Relaxed structures: P63/mmc BN(0001) on Fm-3m SrO(100)

12 cells of BN(0001) on 5 of SrO(100), with [11-20] along [001]; the film is strained by +2.9% and −1.0% in the plane and +0.7% along its normal. The learned potential PET-MAD placed the film on the substrate, for up to three pairs of terminations. DFT then relaxed up to 6 Å on each side of the interface, with the rest of the substrate held and the rest of the film rigid, and the same atoms of each slab alone.

The interface (72 B, 72 N, 35 O and 35 Sr atoms), relaxed in r2SCAN+rVV10:
214
Lattice="3.6408 3.6408 0 -10.9224 7.2816 0 0 0 50.4" pbc="T T F"
Sr 0 0 7.532
Sr -3.641 3.641 7.532
Sr 0 3.641 7.532
Sr -7.282 7.282 7.532
Sr -3.641 7.282 7.532
O -1.821 1.816 7.603
O -5.462 5.457 7.603
O -1.822 5.457 7.603
O -9.103 9.098 7.603
O -5.462 9.098 7.603
O -0.001 0.001 10.083
Sr -1.82 1.822 10.082
Sr 1.821 1.822 10.082
O -3.642 3.642 10.083
O -0.001 3.642 10.083
Sr -5.461 5.463 10.082
Sr -1.82 5.463 10.082
O -7.283 7.283 10.083
O -3.642 7.283 10.083
Sr -5.461 9.104 10.082
Sr 0 0 12.663
O -1.82 1.82 12.663
O 1.82 1.82 12.663
Sr -3.641 3.641 12.663
Sr 0 3.641 12.663
O -5.461 5.461 12.663
O -1.82 5.461 12.663
Sr -7.282 7.282 12.663
Sr -3.641 7.282 12.663
O -5.461 9.102 12.663
O 0 0 15.238
Sr -1.82 1.82 15.238
Sr 1.82 1.82 15.238
O -3.641 3.641 15.238
O 0 3.641 15.238
Sr -5.461 5.461 15.238
Sr -1.82 5.461 15.238
O -7.282 7.282 15.238
O -3.641 7.282 15.238
Sr -5.461 9.102 15.238
Sr 0 0 17.812
O -1.82 1.82 17.812
O 1.82 1.82 17.812
Sr -3.641 3.641 17.812
Sr 0 3.641 17.812
O -5.461 5.461 17.812
O -1.82 5.461 17.812
Sr -7.282 7.282 17.812
Sr -3.641 7.282 17.812
O -5.461 9.102 17.812
O 0 0 20.413
Sr -1.82 1.82 20.388
O -3.639 3.64 20.413
O -0.001 3.642 20.404
Sr -5.461 5.461 20.39
Sr -1.822 5.463 20.392
O -7.282 7.282 20.409
O -3.64 7.282 20.407
Sr -9.101 9.101 20.39
Sr -5.461 9.102 20.391
Sr 0.001 0 22.942
O -1.82 1.821 22.88
O 1.821 1.821 22.875
Sr -3.64 3.641 22.94
Sr 0.001 3.641 22.925
O -5.462 5.462 22.873
O -1.822 5.464 22.883
Sr -7.28 7.28 22.935
Sr -3.642 7.284 22.935
O -5.458 9.1 22.88
B -2.045 5.697 26.13
N -3.068 6.719 26.13
B -0.839 0.848 26.237
N 0.571 1.254 26.209
B 0.99 2.66 26.183
N 2.396 3.078 26.208
B -1.443 3.268 26.202
N -0.03 3.683 26.151
B -3.868 3.88 26.224
N -2.46 4.288 26.183
B -6.293 4.488 26.179
N -4.886 4.894 26.228
B 0.385 5.097 26.201
N -7.316 5.503 26.18
N -0.636 6.113 26.182
B -4.477 6.3 26.18
B -6.899 6.908 26.205
N -5.493 7.323 26.181
B -9.332 7.518 26.206
N -7.919 7.926 26.192
B -5.087 8.735 26.166
B -7.51 9.338 26.206
N -6.105 9.754 26.212
N -1.853 1.865 26.269
N -0.812 0.815 29.489
B 0.597 1.225 29.489
B -1.83 1.834 29.486
N 1.009 2.633 29.488
B 2.417 3.047 29.489
N -1.416 3.243 29.485
B -0.008 3.654 29.488
N -3.845 3.85 29.479
B -2.436 4.261 29.482
N -6.272 4.455 29.478
B -4.864 4.868 29.478
N 0.403 5.062 29.485
B -7.291 5.474 29.481
N -2.022 5.669 29.48
B -0.614 6.082 29.482
N -4.451 6.277 29.478
B -3.042 6.686 29.48
N -6.88 6.883 29.481
B -5.471 7.294 29.481
N -9.306 7.488 29.487
B -7.899 7.902 29.486
N -5.058 8.702 29.483
N -7.487 9.311 29.487
B -6.077 9.72 29.486
B -0.867 0.874 32.765
N 0.541 1.286 32.764
N -1.886 1.893 32.764
B 0.953 2.695 32.765
N 2.362 3.107 32.764
B -1.474 3.301 32.765
N -0.065 3.713 32.764
B -3.901 3.908 32.765
N -2.493 4.32 32.764
B -6.329 4.515 32.765
N -4.92 4.927 32.764
B 0.346 5.122 32.765
N -7.347 5.534 32.764
B -2.081 5.729 32.765
N -0.672 6.141 32.764
B -4.508 6.335 32.765
N -3.099 6.747 32.764
B -6.935 6.942 32.765
N -5.527 7.354 32.764
B -9.363 7.549 32.765
N -7.954 7.961 32.764
B -5.115 8.763 32.765
B -7.542 9.369 32.765
N -6.133 9.781 32.764
N -0.865 0.871 36.021
B 0.544 1.282 36.022
B -1.883 1.889 36.022
N 0.955 2.691 36.021
B 2.364 3.103 36.022
N -1.472 3.298 36.021
B -0.063 3.71 36.022
N -3.899 3.905 36.021
B -2.49 4.316 36.022
N -6.326 4.511 36.021
B -4.917 4.923 36.022
N 0.349 5.118 36.021
B -7.345 5.53 36.022
N -2.079 5.725 36.021
B -0.67 6.137 36.022
N -4.506 6.332 36.021
B -3.097 6.744 36.022
N -6.933 6.939 36.021
B -5.524 7.35 36.022
N -9.36 7.545 36.021
B -7.951 7.957 36.022
N -5.113 8.759 36.021
N -7.54 9.366 36.021
B -6.131 9.778 36.022
B -0.879 0.878 39.407
N 0.529 1.289 39.407
N -1.898 1.896 39.407
B 0.941 2.698 39.407
N 2.349 3.11 39.407
B -1.486 3.305 39.407
N -0.078 3.717 39.407
B -3.913 3.912 39.407
N -2.505 4.323 39.407
B -6.341 4.519 39.407
N -4.932 4.93 39.407
B 0.334 5.125 39.407
N -7.359 5.537 39.407
B -2.093 5.732 39.407
N -0.684 6.144 39.407
B -4.52 6.339 39.407
N -3.112 6.751 39.407
B -6.947 6.946 39.407
N -5.539 7.357 39.407
B -9.375 7.553 39.407
N -7.966 7.964 39.407
B -5.127 8.766 39.407
B -7.554 9.373 39.407
N -6.146 9.785 39.407
N -0.842 0.855 42.752
B 0.568 1.267 42.752
B -1.86 1.874 42.752
N 0.979 2.676 42.752
B 2.388 3.087 42.752
N -1.448 3.282 42.752
B -0.039 3.694 42.752
N -3.876 3.889 42.752
B -2.466 4.301 42.752
N -6.303 4.496 42.752
B -4.894 4.908 42.752
N 0.372 5.103 42.752
B -7.321 5.515 42.752
N -2.055 5.71 42.752
B -0.646 6.121 42.752
N -4.482 6.316 42.752
B -3.073 6.728 42.752
N -6.91 6.923 42.752
B -5.5 7.335 42.752
N -9.337 7.53 42.752
B -7.928 7.942 42.752
N -5.089 8.744 42.752
N -7.517 9.351 42.752
B -6.107 9.762 42.752

The strained slab of P63/mmc BN(0001) alone (72 B and 72 N atoms), relaxed in r2SCAN+rVV10:
144
Lattice="3.6408 3.6408 0 -10.9224 7.2816 0 0 0 30.24" pbc="T T F"
B -0.83 0.845 6.759
N 0.578 1.257 6.759
N -1.85 1.863 6.759
B 0.99 2.665 6.76
N 2.399 3.077 6.759
B -1.438 3.271 6.759
N -0.03 3.683 6.759
B -3.865 3.878 6.759
N -2.457 4.289 6.759
B -6.292 4.484 6.76
N -4.884 4.896 6.759
B 0.382 5.092 6.76
N -7.31 5.504 6.759
B -2.045 5.698 6.759
N -0.636 6.11 6.759
B -4.472 6.304 6.76
N -3.064 6.717 6.758
B -6.898 6.912 6.76
N -5.49 7.324 6.759
B -9.325 7.519 6.759
N -7.917 7.931 6.759
B -5.078 8.733 6.76
B -7.505 9.339 6.76
N -6.097 9.752 6.759
N -0.82 0.824 10.111
B 0.589 1.236 10.11
B -1.838 1.843 10.11
N 1 2.644 10.111
B 2.409 3.057 10.11
N -1.427 3.252 10.111
B -0.018 3.663 10.11
N -3.854 3.858 10.111
B -2.446 4.27 10.11
N -6.282 4.465 10.111
B -4.873 4.876 10.11
N 0.394 5.072 10.111
B -7.3 5.483 10.11
N -2.034 5.678 10.111
B -0.625 6.09 10.11
N -4.462 6.285 10.111
B -3.053 6.697 10.11
N -6.889 6.892 10.111
B -5.48 7.303 10.11
N -9.316 7.499 10.111
B -7.907 7.911 10.11
N -5.068 8.712 10.111
N -7.495 9.319 10.111
B -6.087 9.731 10.111
B -0.837 0.844 13.494
N 0.572 1.256 13.494
N -1.855 1.863 13.494
B 0.984 2.665 13.494
N 2.393 3.077 13.494
B -1.443 3.272 13.494
N -0.035 3.683 13.494
B -3.871 3.878 13.494
N -2.462 4.29 13.494
B -6.298 4.485 13.494
N -4.889 4.897 13.494
B 0.377 5.092 13.494
N -7.316 5.504 13.494
B -2.05 5.699 13.494
N -0.641 6.111 13.494
B -4.477 6.305 13.494
N -3.069 6.717 13.494
B -6.905 6.912 13.494
N -5.496 7.324 13.494
B -9.332 7.519 13.494
N -7.923 7.931 13.494
B -5.084 8.733 13.494
B -7.511 9.339 13.494
N -6.103 9.752 13.494
N -0.834 0.841 16.751
B 0.575 1.252 16.752
B -1.853 1.859 16.752
N 0.986 2.661 16.751
B 2.395 3.073 16.752
N -1.441 3.268 16.751
B -0.032 3.68 16.752
N -3.868 3.875 16.751
B -2.46 4.286 16.752
N -6.296 4.481 16.751
B -4.887 4.893 16.752
N 0.379 5.088 16.751
B -7.314 5.5 16.752
N -2.048 5.695 16.751
B -0.639 6.107 16.752
N -4.475 6.302 16.751
B -3.066 6.714 16.752
N -6.902 6.909 16.751
B -5.494 7.32 16.752
N -9.33 7.515 16.751
B -7.921 7.927 16.752
N -5.082 8.729 16.751
N -7.509 9.336 16.751
B -6.1 9.748 16.752
B -0.849 0.848 20.137
N 0.56 1.259 20.137
N -1.867 1.866 20.137
B 0.972 2.668 20.137
N 2.38 3.08 20.137
B -1.456 3.275 20.137
N -0.047 3.687 20.137
B -3.883 3.882 20.137
N -2.474 4.293 20.137
B -6.31 4.489 20.137
N -4.901 4.9 20.137
B 0.365 5.095 20.137
N -7.329 5.507 20.137
B -2.062 5.702 20.137
N -0.654 6.114 20.137
B -4.49 6.309 20.137
N -3.081 6.721 20.137
B -6.917 6.916 20.137
N -5.508 7.327 20.137
B -9.344 7.523 20.137
N -7.935 7.934 20.137
B -5.096 8.736 20.137
B -7.523 9.343 20.137
N -6.115 9.755 20.137
N -0.811 0.825 23.482
B 0.598 1.237 23.481
B -1.829 1.844 23.481
N 1.009 2.646 23.482
B 2.419 3.057 23.481
N -1.418 3.252 23.482
B -0.009 3.664 23.481
N -3.845 3.859 23.482
B -2.436 4.271 23.481
N -6.272 4.466 23.482
B -4.863 4.878 23.481
N 0.403 5.073 23.482
B -7.29 5.485 23.481
N -2.025 5.68 23.482
B -0.615 6.091 23.481
N -4.452 6.287 23.482
B -3.043 6.698 23.481
N -6.879 6.893 23.482
B -5.47 7.305 23.481
N -9.306 7.5 23.482
B -7.897 7.912 23.481
N -5.059 8.714 23.482
N -7.486 9.32 23.482
B -6.077 9.732 23.481
